Relaxed crystal structures

YZr5 (P-62m), relaxed in r2SCAN:
{"group": "P-62m", "cell": {"a": 5.74, "c": 5.19}, "sites": [["Y", "1a", 0, 0, 0], ["Zr", "2c", "1/3", "2/3", 0], ["Zr", "3g", 0.3519, 0, 0.5]]}
